Relaxed crystal structures

Au2HfO5 (I41/amd), relaxed in r2SCAN:
{"group": "I4_1/amd", "origin": 2, "cell": {"a": 6.102, "c": 10.35}, "sites": [["Au", "8c", 0, 0, 0], ["Hf", "4b", 0, 0.25, 0.375], ["O", "4a", 0, 0.75, 0.125], ["O", "16f", 0.3232, 0, 0]]}

Au2HfO5 (Fdd2), relaxed in r2SCAN:
{"group": "Fdd2", "cell": {"a": 41.446, "b": 10.461, "c": 3.961}, "sites": [["Au", "16b", 0.1001, 0.6402, 0.5013], ["Au", "16b", 0.0716, 0.3704, 0.48], ["Hf", "16b", 0.017, 0.1445, -0.0688], ["O", "16b", 0.0856, 0.5085, 0.1785], ["O", "16b", 0.1125, 0.7747, 0.8712], ["O", "16b", 0.061, 0.24, 0.8577], ["O", "16b", 0.0281, 0.9554, -0.0198], ["O", "16b", 0.0121, 0.1874, 0.4283]]}

Au2HfO5 (P1), relaxed in r2SCAN:
{"group": "P1", "cell": {"a": 10.499, "b": 5.615, "c": 3.876, "alpha": 75.65, "beta": 77.22, "gamma": 78.16}, "sites": [["Hf", "1a", 0.059, 0.27, 0.77], ["Hf", "1a", 0.9299, 0.7394, 0.1822], ["Au", "1a", 0.2623, 0.739, 0.0872], ["Au", "1a", 0.3731, 0.2615, 0.7429], ["Au", "1a", 0.5832, 0.6889, 0.6475], ["Au", "1a", 0.694, 0.114, 0.882], ["O", "1a", 0.0818, 0.9252, 1.1636], ["O", "1a", 0.0533, 0.3933, 0.2251], ["O", "1a", 0.8883, 0.1133, 0.8721], ["O", "1a", 0.9259, 0.6135, 0.7312], ["O", "1a", 0.222, 0.5028, 0.5694], ["O", "1a", 0.2757, 1.0211, 0.6471], ["O", "1a", 0.4353, 0.5165, 0.9495], ["O", "1a", 0.5222, 0.9975, 0.8952], ["O", "1a", 0.6613, 0.3858, 0.4621], ["O", "1a", 0.7295, 0.8471, 0.3204]]}

Au2HfO5 (P21/c), relaxed in r2SCAN:
{"group": "P2_1/c", "cell": {"a": 3.895, "b": 19.84, "c": 5.563, "beta": 105.37}, "sites": [["Hf", "4e", 0.1729, 0.0382, 0.2902], ["Au", "4e", 0.7621, 0.1385, 0.8161], ["Au", "4e", 0.0441, 0.1964, 0.3732], ["O", "4e", 0.7862, 0.0454, 0.9397], ["O", "4e", 0.724, 0.0329, 0.4138], ["O", "4e", 0.2933, 0.1195, 0.5711], ["O", "4e", 0.1967, 0.147, 0.1061], ["O", "4e", 0.8113, 0.2282, 0.6474]]}

Au2HfO5 (P1), relaxed in r2SCAN:
{"group": "P1", "cell": {"a": 51.129, "b": 5.684, "c": 3.97, "alpha": 70.57, "beta": 89.41, "gamma": 89.08}, "sites": [["Hf", "1a", 0.0123, 0.28, 0.835], ["Hf", "1a", 0.6886, 0.8738, 0.5597], ["Hf", "1a", 0.7101, 0.437, 0.2537], ["Hf", "1a", 0.763, 0.0896, 0.4522], ["Hf", "1a", 0.7855, 0.6521, 0.1559], ["Hf", "1a", 0.8381, 0.3023, 0.3402], ["Hf", "1a", 0.8609, 0.8656, 0.0449], ["Hf", "1a", 0.9132, 0.5121, 0.231], ["Hf", "1a", 0.9365, 0.0761, 0.9342], ["Hf", "1a", 0.9879, 0.7133, 0.1382], ["Au", "1a", 0.0571, 0.729, 0.1741], ["Au", "1a", 0.0796, 0.2648, 0.9099], ["Au", "1a", 0.1195, 0.7614, 0.9034], ["Au", "1a", 0.142, 0.2258, 0.1679], ["Au", "1a", 0.1816, 0.7208, 0.6637], ["Au", "1a", 0.2043, 0.2505, 0.3941], ["Au", "1a", 0.2439, 0.7455, 0.3911], ["Au", "1a", 0.2665, 0.2102, 0.6574], ["Au", "1a", 0.3061, 0.7052, 0.1545], ["Au", "1a", 0.3288, 0.2349, 0.8849], ["Au", "1a", 0.3684, 0.73, 0.8818], ["Au", "1a", 0.3911, 0.1946, 0.1481], ["Au", "1a", 0.4306, 0.6897, 0.6453], ["Au", "1a", 0.4533, 0.2194, 0.3757], ["Au", "1a", 0.4929, 0.7145, 0.3728], ["Au", "1a", 0.5156, 0.1792, 0.6394], ["Au", "1a", 0.5552, 0.6739, 0.1392], ["Au", "1a", 0.5777, 0.2039, 0.8692], ["Au", "1a", 0.6179, 0.687, 0.886], ["Au", "1a", 0.6398, 0.1454, 0.1731], ["O", "1a", 0.0085, 0.3673, 0.2904], ["O", "1a", 0.0226, 0.9128, 0.1134], ["O", "1a", 0.0482, 0.4664, 0.667], ["O", "1a", 0.0674, -0.0021, 0.7368], ["O", "1a", 0.0896, 0.5358, 0.1418], ["O", "1a", 0.1101, 0.0327, 0.1324], ["O", "1a", 0.1308, 0.49, 0.7314], ["O", "1a", 0.1509, -0.0448, 0.6606], ["O", "1a", 0.1727, 0.4519, 0.1589], ["O", "1a", 0.1928, -0.0181, 0.2251], ["O", "1a", 0.2135, 0.5205, 0.6217], ["O", "1a", 0.2347, 0.0179, 0.6202], ["O", "1a", 0.2554, 0.4741, 0.2203], ["O", "1a", 0.2754, 0.9391, 0.1512], ["O", "1a", 0.2972, 0.4364, 0.6495], ["O", "1a", 0.3173, 0.9664, 0.7159], ["O", "1a", 0.338, 0.505, 0.1125], ["O", "1a", 0.3592, 0.0024, 0.1109], ["O", "1a", 0.3799, 0.4586, 0.711], ["O", "1a", 0.3999, 0.9236, 0.642], ["O", "1a", 0.4218, 0.4208, 0.1403], ["O", "1a", 0.4418, 0.9508, 0.2067], ["O", "1a", 0.4625, 0.4895, 0.6033], ["O", "1a", 0.4837, 0.9868, 0.6018], ["O", "1a", 0.5044, 0.4429, 0.2023], ["O", "1a", 0.5245, 0.908, 0.1331], ["O", "1a", 0.5462, 0.4057, 0.6333], ["O", "1a", 0.5664, 0.9347, 0.6999], ["O", "1a", 0.587, 0.4692, 0.1045], ["O", "1a", 0.6077, 0.9738, 0.0962], ["O", "1a", 0.6313, 0.4162, 0.7296], ["O", "1a", 0.6484, 0.8757, 0.6358], ["O", "1a", 0.676, 0.2437, 0.292], ["O", "1a", 0.6906, 0.784, 0.1021], ["O", "1a", 0.7087, 0.5277, 0.7123], ["O", "1a", 0.7226, 1.0658, 0.4856], ["O", "1a", 0.7506, 0.4613, 0.2375], ["O", "1a", 0.7655, 1.002, -0.006], ["O", "1a", 0.7829, 0.7394, 0.6146], ["O", "1a", 0.7978, 0.2789, 0.3618], ["O", "1a", 0.8259, 0.6758, 0.137], ["O", "1a", 0.8408, 0.2152, 0.8815], ["O", "1a", 0.8582, 0.9526, 0.5036], ["O", "1a", 0.8729, 0.4919, 0.2486], ["O", "1a", 0.9013, 0.8871, 0.0242], ["O", "1a", 0.9159, 0.4238, 0.773], ["O", "1a", 0.9339, 0.1648, 0.392], ["O", "1a", 0.9479, 0.702, 0.1512], ["O", "1a", 0.977, 0.0888, 0.9075], ["O", "1a", 0.9898, 0.6178, 0.6835]]}

Au2HfO5 (P1), relaxed in r2SCAN:
{"group": "P1", "cell": {"a": 5.462, "b": 5.869, "c": 3.434, "alpha": 73.16, "beta": 90.38, "gamma": 106.57}, "sites": [["Hf", "1a", 0, 0, 0], ["Au", "1a", 0.3631, 0.7005, 0.4535], ["Au", "1a", 0.5819, 0.312, 0.1538], ["O", "1a", 0.0731, 0.8123, 0.6028], ["O", "1a", 0.8538, 0.1508, 0.4267], ["O", "1a", 0.2731, 0.3776, 0.8912], ["O", "1a", 0.4185, 1.0074, 0.0073], ["O", "1a", 0.6773, 0.6578, 0.2195]]}

Au2HfO5 (P-1), relaxed in r2SCAN:
{"group": "P-1", "cell": {"a": 9.993, "b": 5.623, "c": 3.922, "alpha": 74.88, "beta": 81.32, "gamma": 90.23}, "sites": [["Hf", "2i", 0.0751, 0.2973, 0.7953], ["Au", "2i", 0.2786, 0.852, 0.1267], ["Au", "2i", 0.3877, 0.4272, 0.811], ["O", "2i", 0.0895, 0.9489, 0.1788], ["O", "2i", 0.065, 0.4171, 0.249], ["O", "2i", 0.2371, 0.5937, 0.5925], ["O", "2i", 0.2917, 0.1463, 0.7073], ["O", "2i", 0.4609, 0.733, -0.0702]]}

Au2HfO5 (P21/c), relaxed in r2SCAN:
{"group": "P2_1/n", "cell": {"a": 3.87, "b": 39.687, "c": 5.531, "beta": 105.96}, "sites": [["Hf", "4e", 0.8431, 0.0231, 0.7321], ["Hf", "4e", 0.1741, 0.0632, 0.296], ["Au", "4e", 0.767, 0.1128, 0.8246], ["Au", "4e", 0.0536, 0.1425, 0.3807], ["Au", "4e", 0.0687, 0.1952, 0.8827], ["Au", "4e", 0.7962, 0.2242, 0.3501], ["O", "4e", 0.2201, 0.0218, 0.0892], ["O", "4e", 0.2757, 0.0211, 0.576], ["O", "4e", 0.7693, 0.0663, 0.9459], ["O", "4e", 0.7345, 0.0595, 0.4307], ["O", "4e", 0.2946, 0.1037, 0.5799], ["O", "4e", 0.207, 0.1167, 0.1154], ["O", "4e", 0.8268, 0.1574, 0.6613], ["O", "4e", 0.8272, 0.1817, 0.1551], ["O", "4e", 0.2393, 0.2103, 0.5994], ["O", "4e", 0.3099, 0.2354, 0.0804]]}

HfO2 (P21/m), relaxed in r2SCAN:
{"group": "P2_1/m", "cell": {"a": 3.828, "b": 3.458, "c": 5.411, "beta": 104.02}, "sites": [["Hf", "2e", 0.8313, 0.25, 0.7308], ["O", "2e", 0.2336, 0.25, 0.0807], ["O", "2e", 0.2654, 0.25, 0.5655]]}

Au2HfO5 (Pmn21), relaxed in r2SCAN:
{"group": "Pmn2_1", "cell": {"a": 6.542, "b": 9.795, "c": 6.32}, "sites": [["Au", "4b", 0.2478, 0.1462, 0], ["Au", "4b", 0.2477, 0.4986, 0.2263], ["Hf", "2a", 0, 0.2371, 0.4988], ["Hf", "2a", 0, 0.8183, 0.9526], ["O", "2a", 0, 0.0363, 0.9373], ["O", "2a", 0, 0.3826, 0.2214], ["O", "2a", 0, 0.3899, 0.7435], ["O", "2a", 0, 0.7533, 0.5954], ["O", "4b", 0.2024, 0.62, 0.9736], ["O", "4b", 0.2124, 0.1364, 0.3111], ["O", "4b", 0.2338, 0.8305, 0.1871]]}
